Relaxed surfaces of Y23SbFe8O48 (P1)

Miller indices refer to the conventional cell with roughly a = 14.2 Å, b = 14.2 Å, c = 5.4 Å, alpha = 90.1°, beta = 90.2°, gamma = 102.8°. A slab's termination, or an adsorbate's site, needn't be the most stable one. Unless it was free, the lattice is the bulk crystal's, which may come from another functional.

A (010) slab (8 Fe, 48 O, 1 Sb and 23 Y atoms, net moment 40 μB), relaxed in r2SCAN+U with the first 32 atoms held:
80
Lattice="5.4364 0 0 0.06 14.2367 0 0 0 28.6643" pbc="T T F"
O 4.524 0.191 11.846
O 4.547 7.277 11.842
O 1.809 0.447 12.056
O 1.833 7.573 12.056
Y 3.114 12.811 12.137
Y 3.061 5.709 12.226
O 2.04 3.667 12.793
O 2.076 10.827 12.797
Fe 0.202 10.999 12.942
Fe 0.172 3.864 12.961
O 4.622 2.373 13.568
O 4.65 9.509 13.563
Y 0.325 0.389 13.685
Y 0.35 7.561 13.669
O 4.764 5.197 14.025
O 4.788 12.342 13.999
O 2.048 5.896 14.547
O 2.061 13.014 14.632
Y 3.055 3.551 14.868
Y 3.084 10.716 14.887
O 1.891 1.6 15.03
O 1.934 8.736 15.014
Fe 2.907 7.233 15.601
Fe 2.869 0.109 15.664
O 4.743 0.316 15.796
O 4.775 7.431 15.766
Y 0.347 5.408 16.297
Y 0.374 12.525 16.389
O 4.538 3.543 16.496
O 4.571 10.666 16.521
O 1.815 3.807 16.727
O 1.846 10.936 16.751
O 2.092 11.136 7.84
O 2.069 4.026 7.864
O 1.931 0.109 8.1
O 1.967 7.218 8.123
Y 2.849 2.025 8.159
Y 2.875 9.134 8.158
Fe 2.822 5.614 8.597
Fe 2.838 12.737 8.558
O 4.643 5.759 8.948
O 4.651 12.881 8.952
O 4.538 2.014 9.421
O 4.565 9.124 9.418
Y 0.374 3.941 9.525
Y 0.396 11.057 9.492
O 1.763 2.206 9.967
O 1.791 9.333 9.967
Y 0.534 0.273 10.066
Y 0.565 7.377 10.064
O 1.864 5.446 10.297
O 1.882 12.564 10.26
O 4.593 4.088 11.403
O 4.629 11.198 11.376
Y 3.288 2.077 11.595
Y 3.315 9.19 11.591
Y 0.565 1.925 17.002
Y 0.616 9.038 16.992
O 1.899 7.014 17.156
O 1.919 14.163 17.224
O 4.616 5.686 18.229
O 4.586 12.795 18.272
Y 3.277 3.773 18.491
Y 3.309 10.857 18.511
O 4.534 8.914 18.605
O 4.504 1.811 18.745
Y 3.151 7.191 19.029
Y 3.058 0.053 19.133
O 1.728 2.021 19.122
O 1.864 9.097 19.137
O 1.998 5.373 19.596
O 1.973 12.452 19.619
Fe 0.177 5.515 19.911
Fe 0.149 12.601 19.957
O 4.79 3.877 20.293
Y 0.189 9.09 20.418
O 4.722 11.008 20.442
Sb 0.185 2.002 20.463
O 4.866 14.206 20.618
O 4.847 7.077 20.67

A (100) slab (8 Fe, 48 O, 1 Sb and 23 Y atoms, net moment 40 μB), relaxed in r2SCAN+U with the first 32 atoms held:
80
Lattice="5.4364 0 0 -0.0111 14.1726 0 0 0 28.7923" pbc="T T F"
O 1.822 6.931 11.872
O 1.827 14.012 11.874
O 4.536 6.657 12.113
O 4.552 13.691 12.117
Y 0.339 8.501 12.24
Y 0.343 1.411 12.29
O 4.764 10.517 12.83
O 4.752 3.436 12.868
Fe 2.886 3.241 13.025
Fe 2.896 10.313 12.987
O 1.9 4.735 13.626
O 1.906 11.801 13.606
Y 3.05 6.685 13.728
Y 3.063 13.754 13.708
O 2.047 1.907 14.105
O 2.037 8.989 14.058
O 4.763 1.207 14.613
O 4.753 8.326 14.625
Y 0.336 10.589 14.921
Y 0.332 3.565 14.955
O 4.609 5.505 15.091
O 4.626 12.558 15.061
Fe 0.215 14.042 15.591
Fe 0.161 6.994 15.689
O 2.029 6.786 15.844
O 2.073 13.854 15.815
Y 3.036 1.739 16.403
Y 3.044 8.784 16.416
O 1.808 3.569 16.594
O 1.804 10.654 16.576
O 4.519 3.289 16.795
O 4.527 10.371 16.783
O 4.786 3.081 7.919
O 4.79 10.172 7.88
O 4.676 6.983 8.145
Y 0.151 5.072 8.208
Y 0.149 12.166 8.19
O 4.677 14.082 8.161
Fe 0.103 8.581 8.612
Fe 0.113 1.5 8.651
O 1.935 1.362 8.993
O 1.923 8.44 8.969
O 1.834 5.084 9.481
Y 3.101 10.254 9.539
O 1.837 12.178 9.453
Y 3.105 3.167 9.582
O 4.5 4.897 10.02
O 4.501 11.973 9.998
Y 3.272 6.834 10.106
Y 3.278 13.91 10.108
O 4.587 8.753 10.314
O 4.596 1.664 10.358
O 1.888 10.099 11.424
O 1.877 3.016 11.467
Y 0.581 5.032 11.642
Y 0.592 12.1 11.624
Y 3.271 12.239 17.033
Y 3.294 5.211 17.078
O 4.581 7.207 17.236
O 4.741 0.08 17.264
O 1.839 8.544 18.328
O 1.704 1.345 18.375
Y 0.524 3.432 18.569
Y 0.497 10.495 18.559
O 1.623 12.596 18.626
O 1.758 5.373 18.658
O 4.358 12.034 19.005
Sb 0.25 0.036 19.088
Y 0.354 7.083 19.142
O 4.516 5.162 19.2
O 4.508 1.947 19.377
O 4.601 8.871 19.689
Fe 2.777 8.764 20.035
Fe 2.802 1.67 20.062
Y 2.844 12.299 20.423
O 1.891 3.267 20.485
Y 2.829 5.172 20.478
O 1.9 10.366 20.458
O 2.035 7.166 20.781
O 2.59 0.134 21.007
